Relaxed structures: IrHgS4

In IrHgS4, every S atom was replaced by O, Se or Te. Each began in the structure of IrHgS4, and the atoms and the lattice relaxed within its symmetry.

IrHgS4 (P2/m), relaxed in PBEsol:
{"group": "P2/m", "cell": {"a": 4.417, "b": 3.633, "c": 7.115, "beta": 96.23}, "sites": [["Hg", "1a", 0, 0, 0], ["Ir", "1f", 0, 0.5, 0.5], ["S", "2m", 0.294, 0, 0.4085], ["S", "2n", 0.2352, 0.5, 0.8097]]}

IrHgSe4 (P2/m), held on the lattice of IrHgS4, relaxed in PBEsol:
{"group": "P2/m", "cell": {"a": 4.417, "b": 3.633, "c": 7.115, "beta": 96.22}, "sites": [["Hg", "1a", 0, 0, 0], ["Ir", "1f", 0, 0.5, 0.5], ["Se", "2m", 0.2868, 0, 0.3817], ["Se", "2n", 0.2859, 0.5, 0.8128]]}
